Relaxed point defects in Cu2HgSiTe2S2 (C2)

Each is one defect in a periodic cell, named by the atoms that it adds and removes. Nearby atoms may have rearranged, and its site needn't be the most stable one. Unless it was free, the lattice is the bulk crystal's, which may come from another functional.

P in place of one S atom (Cu12Hg6PS11Si6Te12, charge -1), loosely relaxed in r2SCAN:
48
Lattice="3.6 -8.7241 5.2199 3.6 8.7241 5.2199 -5.1102 0 10.4183" pbc="T T T"
P 0.642 1.327 2.187
Cu 1.303 -2.925 3.64
Cu 1.295 2.9 3.635
Te -0.471 -1.229 4.486
Hg 3.571 -0.025 5.204
Hg 3.603 5.85 5.223
Hg 3.684 -6.02 5.481
Te 1.548 -4.125 5.922
Te 1.506 1.716 5.946
Cu -0.242 -0.018 6.775
S 4.12 -1.542 7.323
S -2.032 1.369 7.301
S 4.122 4.277 7.32
Si 2.348 -8.42 7.824
Si 2.32 -2.644 7.808
Si 2.324 3.182 7.831
S 0.533 -1.535 8.325
S 0.51 4.261 8.32
Cu -1.248 -2.926 8.832
Cu 4.923 -0.026 8.863
Cu -1.279 2.892 8.868
Te 3.13 -4.117 9.711
Te -2.997 -1.212 9.66
Te 3.171 1.696 9.696
Hg 1.041 -5.852 10.372
Hg 1.072 -0.003 10.42
Hg 1.043 5.803 10.428
Te -1.047 -4.13 11.134
Te -1.039 1.668 11.148
Te 5.091 -1.218 11.173
Cu 3.338 -2.924 12.006
Cu -2.834 -0.065 11.983
Cu 3.379 2.9 11.993
S 1.562 -1.545 12.536
S 1.577 4.258 12.526
Si -0.245 -8.44 13.007
Si -0.222 -2.662 13.037
Si -0.235 3.181 13.017
S -2.018 -1.567 13.515
S 4.085 1.342 13.531
S -2.019 4.282 13.543
Cu 2.308 -0.02 14.082
Te 0.523 -4.164 14.913
Te 0.557 1.699 14.914
Te 2.519 -1.234 16.365
Cu 0.767 -2.956 17.208
Cu 0.791 2.893 17.216
S 1.578 1.372 18.742

P in place of one S atom (Cu12Hg6PS11Si6Te12, charge +1), loosely relaxed in r2SCAN:
48
Lattice="3.6 -8.7241 5.2199 3.6 8.7241 5.2199 -5.1102 0 10.4183" pbc="T T T"
P 0.65 1.321 2.17
Cu 1.307 -2.909 3.616
Cu 1.352 2.909 3.59
Te -0.447 -1.224 4.494
Hg 3.575 0.004 5.222
Hg 3.611 5.848 5.258
Hg 3.667 -5.89 5.532
Te 1.494 -4.108 5.917
Te 1.482 1.716 5.94
Cu -0.269 -0.033 6.788
S 4.124 -1.559 7.29
S -2.033 1.354 7.305
S 4.136 4.266 7.324
Si 2.339 -8.458 7.811
Si 2.314 -2.633 7.806
Si 2.329 3.191 7.836
S 0.53 -1.534 8.346
S 0.541 4.291 8.361
Cu -1.242 -2.931 8.838
Cu 4.91 -0.011 8.796
Cu -1.251 2.902 8.821
Te 3.138 -4.153 9.66
Te -2.995 -1.209 9.696
Te 3.151 1.677 9.694
Hg 1.02 -5.817 10.412
Hg 1.067 -0.027 10.485
Hg 1.046 5.845 10.49
Te -1.074 -4.147 11.143
Te 5.09 -1.204 11.127
Te -1.027 1.69 11.132
Cu 3.389 -2.981 11.978
Cu -2.808 -0.051 12.012
Cu 3.383 2.853 11.996
S 1.593 -1.596 12.532
S 1.607 4.256 12.522
Si -0.258 -8.437 13.037
Si -0.216 -2.675 13.03
Si -0.21 3.181 13.028
S -1.992 -1.571 13.539
S -1.982 4.311 13.549
S 4.119 1.34 13.556
Cu 2.345 -0.025 14.034
Te 0.555 -4.161 14.896
Te 0.577 1.678 14.904
Te 2.526 -1.219 16.36
Cu 0.786 -2.961 17.19
Cu 0.779 2.834 17.227
S 1.582 1.382 18.794

P in place of one S atom (Cu12Hg6PS11Si6Te12, atomic moments summing to 0.8 μB), relaxed in r2SCAN:
48
Lattice="3.6 -8.7241 5.2199 3.6 8.7241 5.2199 -5.1102 0 10.4183" pbc="T T T"
P 0.629 1.322 2.176
Cu 1.302 -2.916 3.632
Cu 1.31 2.898 3.617
Te -0.471 -1.237 4.494
Hg 3.568 -0.015 5.214
Hg 3.596 5.841 5.236
Hg 3.664 -5.958 5.491
Te 1.511 -4.12 5.915
Te 1.479 1.705 5.95
Cu -0.274 -0.033 6.784
S 4.116 -1.548 7.312
S -2.042 1.363 7.311
S 4.121 4.273 7.325
Si 2.329 -8.449 7.822
Si 2.313 -2.644 7.801
Si 2.321 3.184 7.831
S 0.528 -1.54 8.33
S 0.521 4.275 8.334
Cu -1.244 -2.933 8.839
Cu 4.916 -0.018 8.837
Cu -1.264 2.895 8.853
Te 3.13 -4.138 9.689
Te -3.002 -1.217 9.682
Te 3.163 1.688 9.693
Hg 1.022 -5.844 10.397
Hg 1.065 -0.019 10.444
Hg 1.036 5.813 10.455
Te -1.067 -4.144 11.136
Te -1.043 1.679 11.143
Te 5.079 -1.219 11.151
Cu 3.344 -2.946 11.998
Cu -2.832 -0.057 12.005
Cu 3.373 2.88 11.992
S 1.564 -1.565 12.539
S 1.583 4.257 12.526
Si -0.259 -8.441 13.025
Si -0.224 -2.676 13.031
Si -0.227 3.175 13.027
S -2.007 -1.574 13.526
S 4.09 1.339 13.541
S -2.009 4.29 13.542
Cu 2.322 -0.029 14.074
Te 0.541 -4.163 14.906
Te 0.563 1.684 14.91
Te 2.526 -1.238 16.371
Cu 0.767 -2.958 17.201
Cu 0.776 2.869 17.213
S 1.573 1.382 18.762

One S vacancy (Cu16Hg8S15Si8Te16), relaxed in r2SCAN:
63
Lattice="0 -11.6321 0 -9.755 5.816 -5.2307 5.1102 -5.816 -10.4183" pbc="T T T"
Cu -2.386 -5.852 -14.226
Hg -4.67 -9.285 -13.864
S -4.127 -4.464 -13.563
S -1.44 -7.207 -12.585
S -1.506 -1.609 -12.519
Cu -3.367 -2.917 -12.066
Cu -3.136 -8.299 -11.711
Te -5.107 -1.151 -11.297
Te 1.096 -10.001 -11.177
Te 1.116 -4.139 -11.173
Te -5.224 -7.027 -11.147
Hg -1.024 -11.648 -10.427
Hg 5.092 -8.775 -10.426
Hg -1.015 -5.712 -10.378
Te -3.134 -9.942 -9.762
Te 2.977 -7.058 -9.765
Te -3.189 -4.099 -9.751
Te 3.22 -12.955 -9.717
Cu -4.933 -0.036 -8.954
Cu 1.229 -8.767 -8.892
Cu 1.308 -2.844 -8.889
Cu -4.926 -5.819 -8.848
S -0.543 -7.368 -8.369
S -6.69 -4.431 -8.356
S -6.682 1.333 -8.363
S -0.535 -1.547 -8.346
Si 3.803 -11.367 -7.873
Si 3.684 -5.504 -7.903
Si -2.365 -2.622 -7.857
Si -2.34 -8.461 -7.842
Si -8.47 0.217 -7.801
S -4.166 -1.505 -7.379
S 2.031 -10.247 -7.333
S -4.13 -7.351 -7.344
S 1.866 -4.476 -7.344
Cu -5.891 -8.762 -6.859
Cu -6.019 -2.78 -6.886
Cu 0.245 -11.629 -6.83
Cu 0.121 -5.858 -6.788
Te -1.514 -9.939 -5.959
Te -7.696 -7.092 -6.05
Te -1.602 -4.128 -5.961
Te -7.944 -1.361 -5.958
Hg -3.611 -0.018 -5.261
Hg 2.559 -8.701 -5.231
Hg -3.697 -5.823 -5.165
Hg 2.457 -3.021 -5.208
Te -5.702 1.664 -4.556
Te 0.466 -12.835 -4.531
Te 0.462 -7.031 -4.51
Te -5.757 -4.008 -4.548
Cu -6.827 -6.145 -3.885
Cu -1.27 -2.918 -3.673
Cu -1.244 -8.762 -3.61
S -3.048 -1.544 -3.156
S -3.051 -7.384 -3.146
Si -4.828 -8.526 -2.655
Si 1.225 -11.311 -2.635
Si -4.831 -2.634 -2.612
S -0.515 -4.446 -2.147
S -0.475 -10.212 -2.035
Cu -2.222 -0.008 -1.655
Cu -2.222 -5.904 -1.583

One interstitial H atom (Cu12HHg6S12Si6Te12, charge +1), loosely relaxed in r2SCAN:
49
Lattice="3.6 -8.7241 5.2199 3.6 8.7241 5.2199 -5.1102 0 10.4183" pbc="T T T"
S 0.599 1.274 2.281
Cu 1.381 -2.987 3.682
Cu 1.373 2.903 3.739
Te -0.398 -1.259 4.525
Te 1.453 -4.158 6.035
Te 1.53 1.656 5.994
H 3.802 -6.827 6.355
Cu -0.225 -0.068 6.828
S 4.171 -1.568 7.317
S -1.988 1.346 7.319
S 4.141 4.289 7.319
Si 2.353 3.19 7.835
Si 2.264 -8.543 7.907
Si 2.378 -2.632 7.854
S 0.549 4.268 8.338
S 0.568 -1.568 8.366
Cu -1.221 -2.942 8.863
Cu 4.87 -0.06 8.88
Cu -1.224 2.87 8.856
Te 3.186 -4.129 9.73
Te -2.968 -1.224 9.712
Te 3.182 1.696 9.707
Hg 1.068 0.036 10.415
Hg 1.094 -5.809 10.474
Hg 1.086 5.763 10.451
Te -1 -4.113 11.173
Te 5.138 -1.233 11.176
Te -1.043 1.69 11.172
Cu 3.372 -2.927 12.021
Cu -2.724 -0.073 12.026
Cu 3.318 2.794 12.039
S 1.632 -1.484 12.506
S 1.602 4.247 12.554
Si -0.172 -8.48 13.032
Si -0.141 -2.583 13.017
Si -0.203 3.168 13.054
S -1.996 4.271 13.549
S -1.974 -1.565 13.58
S 4.134 1.348 13.609
Cu 2.336 -0.015 14.112
Hg -1.757 -5.316 14.856
Te 0.678 -4.078 14.886
Te 0.619 1.716 14.954
Hg -1.465 5.811 15.624
Hg -1.46 0.012 15.66
Te 2.607 -1.253 16.378
Cu 0.834 -2.95 17.216
Cu 0.842 2.926 17.273
S 1.56 1.261 18.711

One interstitial H atom (Cu12HHg6S12Si6Te12, charge -1), loosely relaxed in r2SCAN:
49
Lattice="3.6 -8.7241 5.2199 3.6 8.7241 5.2199 -5.1102 0 10.4183" pbc="T T T"
S 0.524 1.36 2.097
Cu 1.325 -2.957 3.653
Cu 1.208 2.836 3.703
Te -0.371 -1.175 4.493
Te 1.56 -4.132 5.969
Te 1.491 1.685 6.01
Cu -0.265 -0.007 6.851
S 4.094 -1.479 7.31
S -2.061 1.37 7.303
S 4.117 4.266 7.335
Si 2.342 -8.462 7.833
Si 2.344 -2.608 7.838
Si 2.302 3.21 7.861
S 0.549 -1.525 8.36
S 0.526 4.29 8.42
Cu -1.204 -2.893 8.928
Cu 4.877 -0.01 8.879
Cu -1.264 2.846 8.897
Te 3.12 -4.095 9.747
Te -3.047 -1.229 9.693
Te 3.161 1.717 9.735
Hg 1.009 -5.799 10.421
Hg 1.102 -0.007 10.476
Hg 1.206 5.885 10.593
Te -1.068 1.574 11.134
Te -1.073 -4.12 11.208
Te 5.114 -1.228 11.182
H -0.62 4.434 11.413
Cu -2.828 -0.078 12.025
Cu 3.361 -2.933 12.084
Cu 3.456 2.848 12.065
S 1.583 -1.538 12.581
Si -0.319 3.547 12.587
S 1.776 4.291 12.594
Si -0.255 -8.452 13.022
Si -0.225 -2.626 13.064
S -2.019 -1.548 13.587
S 4.14 1.318 13.592
S -2.173 4.253 13.587
Cu 2.24 0.042 14.132
Te 0.558 1.875 14.754
Te 0.605 -4.101 14.946
Hg -1.47 -5.832 15.593
Hg -1.387 0.167 15.594
Hg -1.535 5.754 15.593
Te 2.54 -1.221 16.379
Cu 0.751 2.831 17.149
Cu 0.722 -2.901 17.3
S 1.547 1.366 18.747

One interstitial H atom (Cu12HHg6S12Si6Te12, atomic moments summing to 0.8 μB), loosely relaxed in r2SCAN:
49
Lattice="3.6 -8.7241 5.2199 3.6 8.7241 5.2199 -5.1102 0 10.4183" pbc="T T T"
H 0.425 -0.754 1.901
S 0.516 1.711 2.141
Si -0.922 0.105 2.458
Cu 1.28 -2.968 3.715
Cu 1.29 3.054 3.766
Te -0.422 -1.228 4.565
Hg 3.572 0.004 5.197
Hg 3.533 5.775 5.205
Te 1.455 -4.156 6.019
Te 1.492 1.707 5.966
Cu -0.288 0.011 6.843
S 4.092 -1.543 7.297
S -2.069 1.397 7.3
S 4.117 4.271 7.344
Si 2.311 -2.631 7.845
Si 2.322 3.18 7.852
S 0.499 -1.551 8.34
S 0.514 4.25 8.389
Cu -1.274 -2.963 8.857
Cu 4.845 -0.055 8.876
Cu -1.288 2.88 8.871
Te -3.042 -1.237 9.676
Te 3.122 1.682 9.728
Te 3.061 -4.081 9.778
Hg 0.958 -5.922 10.206
Hg 1.017 0.004 10.429
Hg 1.066 5.814 10.483
Te 5.043 -1.295 11.138
Te -1.042 -4.158 11.159
Te -1.146 1.625 11.173
Cu -3.154 -0.026 12.022
Cu 3.283 -2.959 12.1
Cu 3.368 2.779 12.102
S 1.569 4.2 12.535
S 1.558 -1.514 12.556
Si -0.239 -8.442 13.025
Si -0.237 -2.625 13.024
Si -0.247 3.134 13.036
S -2.059 -1.577 13.536
S 4.265 1.201 13.483
S -2.007 4.28 13.515
Cu 2.43 -0.016 14.089
Te 0.587 -4.094 14.918
Te 0.598 1.662 14.918
Hg -1.569 -5.741 15.487
Te 2.544 -1.229 16.388
Cu 0.771 -2.92 17.218
Cu 0.773 2.88 17.214
S 1.525 1.327 18.751

One interstitial F atom (Cu12FHg6S12Si6Te12, charge -1), loosely relaxed in r2SCAN:
49
Lattice="3.6 -8.7241 5.2199 3.6 8.7241 5.2199 -5.1102 0 10.4183" pbc="T T T"
S 0.518 1.394 2.083
Cu 1.328 -2.982 3.654
Cu 1.242 2.856 3.692
Te -0.336 -1.152 4.456
Hg 3.578 5.759 5.207
Te 1.52 -4.125 5.981
Te 1.492 1.706 6.011
Cu -0.264 -0.002 6.83
S 4.091 -1.477 7.312
S -2.056 1.37 7.3
S 4.127 4.259 7.338
Si 2.342 -8.435 7.815
Si 2.335 -2.602 7.835
Si 2.3 3.22 7.864
S 0.537 -1.516 8.348
S 0.55 4.299 8.437
Cu -1.221 -2.855 8.947
Cu 4.871 -0.007 8.885
Cu -1.248 2.838 8.882
Te 3.136 -4.091 9.735
Te -3.068 -1.208 9.699
Te 3.151 1.72 9.735
Hg 1.024 -5.799 10.425
Hg 1.105 -0.032 10.488
Hg 1.307 5.983 10.677
Te -1.08 1.529 11.143
Te -1.071 -4.121 11.186
Te 5.109 -1.225 11.188
F -0.615 4.396 11.313
Cu -2.858 -0.068 12.05
Cu 3.381 -2.962 12.09
Cu 3.41 2.848 12.068
S 1.591 -1.573 12.576
Si -0.294 3.439 12.679
S 1.752 4.293 12.651
Si -0.267 -8.433 13.017
Si -0.233 -2.645 13.051
S -2.031 -1.566 13.572
S 4.137 1.325 13.589
S -2.134 4.262 13.602
Cu 2.273 0.013 14.112
Te 0.555 1.823 14.757
Te 0.582 -4.107 14.922
Hg -1.502 -5.802 15.566
Hg -1.436 0.131 15.574
Te 2.552 -1.194 16.384
Cu 0.751 2.837 17.133
Cu 0.711 -2.882 17.308
S 1.528 1.375 18.738

One interstitial F atom (Cu12FHg6S12Si6Te12, charge +1), loosely relaxed in r2SCAN:
49
Lattice="3.6 -8.7241 5.2199 3.6 8.7241 5.2199 -5.1102 0 10.4183" pbc="T T T"
S -0.085 0.408 1.191
F -0.261 1.939 3.609
Cu 1.378 -2.976 3.726
Cu 1.762 3.542 4.311
Te -0.392 -1.232 4.529
Te 1.587 -4.184 6.025
Te 1.585 1.74 6.036
Cu -0.233 -0.019 6.793
S 4.148 -1.511 7.128
S -2.003 1.35 7.28
S 4.201 4.26 7.405
Si 2.409 -2.56 7.79
Si 2.42 3.153 7.933
Si 2.511 -8.059 8.254
S 0.585 -1.526 8.3
S 0.585 4.217 8.439
Cu -1.151 -2.986 8.685
Cu 4.945 -0.149 8.747
Cu -1.221 2.836 8.861
Te -2.97 -1.352 9.495
Te 3.241 1.592 9.742
Te 3.23 -3.847 9.846
Hg 1.007 0.07 10.391
Hg 0.989 -5.797 10.506
Hg 1.084 5.847 10.487
Te 5.082 -1.5 10.942
Te -1.075 -4.076 11.069
Te -1.179 1.588 11.141
Cu -2.96 -0.223 11.819
Cu 3.412 2.828 11.995
Cu 3.307 -2.935 12.26
S 1.621 4.181 12.425
S 1.537 -1.515 12.524
Si -0.229 -8.488 12.939
Si -0.211 3.144 12.927
Si -0.246 -2.637 12.995
S -1.927 4.379 13.321
S -2.061 -1.564 13.467
S 4.094 1.349 13.579
Cu 2.312 -0.003 14.043
Te 0.555 -4.199 14.828
Te 0.562 1.724 14.855
Hg -1.521 -5.911 15.55
Hg -1.554 0.047 15.473
Hg -1.402 5.652 15.617
Te 2.57 -1.222 16.262
Cu 0.781 -2.893 17.015
Cu 0.823 2.9 17.157
S 1.554 1.302 18.621

One interstitial F atom (Cu12FHg6S12Si6Te12, atomic moments summing to 0.7 μB), loosely relaxed in r2SCAN:
49
Lattice="3.6 -8.7241 5.2199 3.6 8.7241 5.2199 -5.1102 0 10.4183" pbc="T T T"
S 0.316 0.679 1.268
Cu 1.332 -2.988 3.653
F -0.415 1.751 3.761
Cu 1.691 3.533 4.253
Te -0.405 -1.281 4.482
Hg 3.561 5.89 5.223
Te 1.574 -4.157 5.967
Te 1.578 1.726 5.998
Cu -0.246 -0.03 6.733
S -2.024 1.364 7.219
S 4.168 -1.532 7.268
S 4.167 4.26 7.321
Si 2.381 -2.601 7.801
Si 2.395 3.172 7.882
Si 2.503 -8.181 8.084
S 0.567 -1.529 8.278
S 0.554 4.23 8.372
Cu -1.168 -2.987 8.696
Cu -1.239 2.838 8.793
Cu 4.971 -0.153 8.916
Te -2.96 -1.347 9.506
Te 3.227 1.632 9.701
Te 3.078 -4.024 9.778
Hg 0.905 -5.843 10.311
Hg 1.054 0.037 10.369
Hg 1.065 5.841 10.432
Te -1.115 -4.115 11.091
Te -1.089 1.64 11.11
Te 5.043 -1.308 11.228
Cu -2.714 -0.218 11.87
Cu 3.409 2.84 11.957
Cu 3.288 -2.973 12.096
S 1.624 4.199 12.423
S 1.525 -1.543 12.494
Si -0.224 -8.462 12.962
Si -0.248 -2.665 12.981
Si -0.195 3.164 12.956
S -1.9 4.405 13.388
S -2.029 -1.588 13.529
S 4.061 1.298 13.485
Cu 2.294 -0.032 14.013
Te 0.594 -4.168 14.835
Te 0.571 1.701 14.864
Hg -1.511 0 15.596
Hg -1.42 -5.829 15.724
Te 2.571 -1.213 16.283
Cu 0.788 -2.899 17.064
Cu 0.784 2.839 17.203
S 1.569 1.311 18.697

One interstitial Be atom (BeCu12Hg6S12Si6Te12, charge +2), loosely relaxed in r2SCAN:
49
Lattice="3.6 -8.7241 5.2199 3.6 8.7241 5.2199 -5.1102 0 10.4183" pbc="T T T"
S 0.543 1.4 2.02
Cu 1.297 -2.936 3.639
Cu 1.219 2.861 3.643
Te -0.38 -1.128 4.446
Hg 3.555 5.944 5.746
Te 1.463 -4.117 5.931
Te 1.542 1.647 5.902
Cu -0.26 -0.015 6.79
S 4.138 -1.583 7.33
S -2.035 1.374 7.273
S 4.174 4.167 7.396
Si 2.336 -8.368 7.801
Si 2.313 -2.656 7.812
Si 2.32 3.104 7.803
S 0.462 4.155 8.226
S 0.486 -1.585 8.29
Cu -1.31 -2.993 8.799
Cu 4.9 -0.007 8.815
Cu -1.324 2.841 8.85
Te -3.085 -1.294 9.613
Te 3.18 -4.105 9.694
Te 3.098 1.645 9.7
Hg 1.038 6.007 9.791
Hg 1.055 -5.732 10.428
Hg 1.006 -0.086 10.371
Te -1.092 -4.129 11.136
Te -1.098 1.601 11.11
Te 5.015 -1.122 11.161
Cu 3.354 -2.932 11.999
Cu -2.824 -0.046 12.049
Cu 3.487 2.805 11.952
S 1.337 4.35 12.419
S 1.56 -1.576 12.488
Si -0.234 -8.378 13.024
Si -0.236 -2.651 13.017
Si -0.235 2.99 13.021
Be -0.257 5.674 13.005
S -2.035 -1.576 13.532
S 4.122 1.388 13.599
S -1.849 4.322 13.62
Cu 2.357 -0.018 13.923
Te 0.613 -4.124 14.902
Te 0.627 1.592 14.925
Hg -1.523 -5.73 15.616
Hg -1.489 -0.096 15.65
Te 2.608 -1.298 16.434
Cu 0.84 2.836 17.191
Cu 0.824 -2.996 17.25
S 1.569 1.382 18.773

One interstitial Be atom (BeCu12Hg6S12Si6Te12), loosely relaxed in r2SCAN:
49
Lattice="3.6 -8.7241 5.2199 3.6 8.7241 5.2199 -5.1102 0 10.4183" pbc="T T T"
S 0.45 1.318 2.209
Cu 1.171 -2.915 3.629
Cu 1.292 2.845 3.726
Te -0.693 -1.364 4.61
Hg 3.575 5.853 5.232
Hg 3.55 -5.852 5.352
Te 1.625 1.368 5.795
Te 1.491 -4.06 5.922
Cu -0.324 -0.081 6.809
S -2.085 1.345 7.341
S 4.045 4.245 7.283
S 4.193 -1.498 7.387
S 0.27 3.747 7.434
Si 2.3 2.994 7.582
Si 2.358 -2.581 7.787
Si 2.24 -8.496 7.941
S 0.597 -1.47 8.396
Cu -1.378 2.816 8.916
Cu 4.795 0.076 8.962
Cu -1.161 -2.745 9.082
Te 3.128 -4.093 9.62
Hg 0.366 4.883 9.636
Te 3.046 1.831 9.734
Te -3.032 -1.127 9.83
Hg 1.062 -5.822 10.413
Hg 1.094 0.009 10.539
Te -1.018 -4.141 11.24
Te 5.061 -1.201 11.206
Te -1.024 1.724 11.247
Be 1.104 6.077 11.315
Cu 3.25 -2.85 11.927
Cu -2.833 0.026 12.113
Cu 3.303 3.059 12.086
S 1.542 -1.533 12.655
S 1.593 4.529 12.722
Si -0.249 -2.66 13.112
Si -0.184 3.278 13.105
Si -0.293 -8.381 13.157
S 4.058 1.39 13.545
S -2.082 -1.604 13.552
S -2.04 4.261 13.608
Cu 2.402 -0.079 14.231
Te 0.681 1.741 14.946
Te 0.534 -4.129 15.026
Hg -1.318 -0.124 15.555
Te 2.723 -1.25 16.553
Cu 0.841 -2.885 17.301
Cu 0.762 2.918 17.267
S 1.498 1.421 18.846

One interstitial Be atom (BeCu12Hg6S12Si6Te12, charge +1, atomic moments summing to 0.7 μB), relaxed in r2SCAN:
49
Lattice="3.6 -8.7241 5.2199 3.6 8.7241 5.2199 -5.1102 0 10.4183" pbc="T T T"
S 0.734 1.088 2.676
Cu 1.369 -2.924 3.671
Cu 1.29 2.973 3.944
Te -0.506 -1.338 4.527
Hg 3.714 6.018 5.655
Te 1.634 -4.206 5.902
Te 1.523 1.644 6.074
Cu -0.324 -0.046 6.747
S 4.091 -1.503 7.33
S -2.056 1.364 7.302
S 4.161 4.229 7.376
Si 2.331 -2.677 7.763
Si 2.292 -8.483 7.92
Si 2.311 3.197 7.871
S 0.489 -1.617 8.217
S 0.52 4.318 8.276
Cu -1.28 2.967 8.737
Cu -1.273 -2.949 8.826
Cu 4.845 0.054 8.83
Te -3.038 -1.219 9.631
Te 3.119 -4.06 9.742
Te 3.113 1.746 9.77
Hg 1.168 -0.19 10.231
Hg 0.984 5.769 10.448
Hg 1.049 -5.793 10.457
Te -0.951 1.652 10.98
Te -1.061 -4.099 11.099
Te 5.099 -1.104 11.149
Cu -2.721 0.036 11.902
Cu 3.364 -2.834 12.006
Cu 3.384 2.953 12.037
Be -3.181 2.484 12.078
S 1.586 -1.439 12.457
S 1.539 4.264 12.52
Si -0.199 -2.568 12.923
Si -0.23 3.116 12.929
Si -0.288 -8.425 12.978
S -2.207 4.066 13.176
S -2.003 -1.528 13.474
S 4.143 1.414 13.579
Cu 2.34 0.051 14.033
Te 0.658 -3.969 14.774
Te 0.536 1.711 14.871
Hg -1.242 -5.971 15.606
Hg -1.523 -0.038 15.596
Te 2.517 -1.191 16.326
Cu 0.708 -2.833 17.118
Cu 0.819 2.899 17.165
S 1.525 1.39 18.702

One interstitial P atom (Cu12Hg6PS12Si6Te12, charge -3), loosely relaxed in r2SCAN:
49
Lattice="3.6 -8.7241 5.2199 3.6 8.7241 5.2199 -5.1102 0 10.4183" pbc="T T T"
S 0.197 1.398 2.119
Cu 1.448 2.963 3.433
Cu 1.278 -2.842 3.764
Te -0.622 -1.124 4.377
Hg 3.407 -5.781 5.215
Hg 3.579 -0.03 5.337
Hg 3.697 6.204 5.512
Te 1.507 1.765 5.886
Te 1.479 -4.078 6.012
Cu -0.339 0.157 6.687
S 4.029 -1.6 7.343
S -2.125 1.447 7.262
S 4.173 4.415 7.326
S -0.018 -1.865 7.626
Si 2.393 3.265 7.781
Si 2.066 -2.428 8.06
S 0.586 4.318 8.279
Cu 4.837 -0.01 8.754
Cu -0.952 2.682 8.817
Cu -1.531 -2.92 8.933
Te 3.099 -4.249 9.626
Te 3.252 1.858 9.602
Te -2.942 -0.984 9.86
Hg 1.603 -0.894 9.99
Hg 0.929 -5.822 10.315
Hg 1.065 5.762 10.519
Te 0.018 1.329 10.753
Te 4.95 -1.159 11.103
Te -1.025 -4.072 11.228
Cu 3.335 -3.029 11.882
Cu 3.191 3 11.976
Cu -1.836 -0.084 12.092
P -2.032 2.113 12.187
S 1.327 4.225 12.654
S 1.642 -1.732 12.795
Si 5.646 0.346 12.995
Si -0.243 -8.413 13.085
Si -0.061 -2.867 13.3
Si -0.54 3.237 13.268
S 3.837 1.389 13.513
S -1.868 -1.68 13.672
S -2.046 4.664 13.911
Cu 2.199 -0.034 14.181
Te 0.5 1.734 15.046
Te 0.746 -4.461 15.158
Te 2.53 -1.226 16.471
Cu 0.738 -2.926 17.295
Cu 0.819 2.976 17.27
S 1.536 1.355 18.753

One interstitial P atom (Cu12Hg6PS12Si6Te12, charge -1), loosely relaxed in r2SCAN:
49
Lattice="3.6 -8.7241 5.2199 3.6 8.7241 5.2199 -5.1102 0 10.4183" pbc="T T T"
P 0.301 0.847 1.473
S 1.477 1.31 3.119
Cu 1.263 -2.863 3.623
Cu 1.604 3.363 4
Te -0.491 -1.118 4.425
Hg 3.465 0.014 5.221
Hg 3.639 5.912 5.384
Hg 3.579 -5.799 5.453
Te 1.447 -4.054 5.922
Te 1.496 1.815 6.142
Cu -0.265 -0.008 6.785
S 4.097 -1.565 7.294
S -2.055 1.363 7.311
S 4.123 4.273 7.392
Si 2.306 -2.645 7.812
Si 2.315 3.232 7.982
S 0.527 -1.533 8.315
S 0.502 4.328 8.411
Cu -1.19 -2.987 8.782
Cu 4.932 -0.068 8.818
Cu -1.254 2.903 8.837
Te -2.945 -1.294 9.572
Te 3.034 -4.197 9.689
Te 3.23 1.679 9.753
Hg 0.971 -5.978 10.358
Hg 1.076 0.011 10.387
Hg 1.12 5.916 10.471
Te -1.06 -4.174 11.11
Te 4.895 -1.383 11.073
Te -1.007 1.705 11.101
Cu -2.624 -0.177 11.882
Cu 3.183 -3.036 12.014
Cu 3.373 2.884 11.998
S 1.502 -1.58 12.518
S 1.602 4.243 12.48
Si 5.662 0.166 12.902
Si -0.275 -8.447 13.004
Si -0.24 -2.73 13.02
Si -0.231 3.227 12.985
S -1.993 -1.632 13.529
S 3.925 1.295 13.516
S -1.852 4.528 13.491
Cu 2.147 -0.032 14.051
Te 0.544 -4.182 14.901
Te 0.467 1.718 14.895
Te 2.535 -1.19 16.318
Cu 0.775 -2.881 17.114
Cu 0.76 2.89 17.205
S 1.545 1.356 18.712

One interstitial P atom (Cu12Hg6PS12Si6Te12, charge +1), loosely relaxed in r2SCAN:
49
Lattice="3.6 -8.7241 5.2199 3.6 8.7241 5.2199 -5.1102 0 10.4183" pbc="T T T"
P 0.269 1.064 1.596
S 1.585 1.304 3.118
Cu 1.301 -2.879 3.62
Cu 1.657 3.34 4.123
Te -0.478 -1.204 4.461
Hg 3.611 -5.729 5.255
Hg 3.593 -0.067 5.257
Hg 3.587 5.811 5.357
Te 1.462 -4.095 5.907
Te 1.54 1.729 6.15
Cu -0.288 -0.028 6.776
S 4.102 -1.56 7.342
S -2.05 1.361 7.314
S 4.124 4.274 7.377
Si 2.304 -2.665 7.806
Si 2.312 3.245 7.963
S 0.508 -1.557 8.3
S 0.501 4.334 8.372
Cu -1.232 -2.971 8.838
Cu 4.9 -0.007 8.846
Cu -1.26 2.926 8.794
Te -3.024 -1.267 9.643
Te 3.043 -4.223 9.685
Te 3.164 1.695 9.754
Hg 0.973 -5.988 10.354
Hg 1.059 -0.036 10.396
Hg 1.05 5.862 10.46
Te -1.061 -4.195 11.106
Te 4.936 -1.376 11.062
Te -1.014 1.722 11.059
Cu -2.794 -0.061 11.861
Cu 3.195 -3.035 11.989
Cu 3.336 2.901 12.013
S 1.522 -1.565 12.499
S 1.584 4.262 12.501
Si -0.283 -8.417 13.012
Si -0.241 -2.698 12.976
Si 5.692 0.063 12.962
Si -0.234 3.201 12.987
S -2.003 -1.6 13.488
S 3.998 1.276 13.484
S -1.877 4.499 13.464
Cu 2.208 -0.037 14.059
Te 0.582 -4.123 14.885
Te 0.494 1.702 14.885
Te 2.541 -1.185 16.345
Cu 0.769 -2.857 17.129
Cu 0.742 2.888 17.191
S 1.531 1.391 18.73
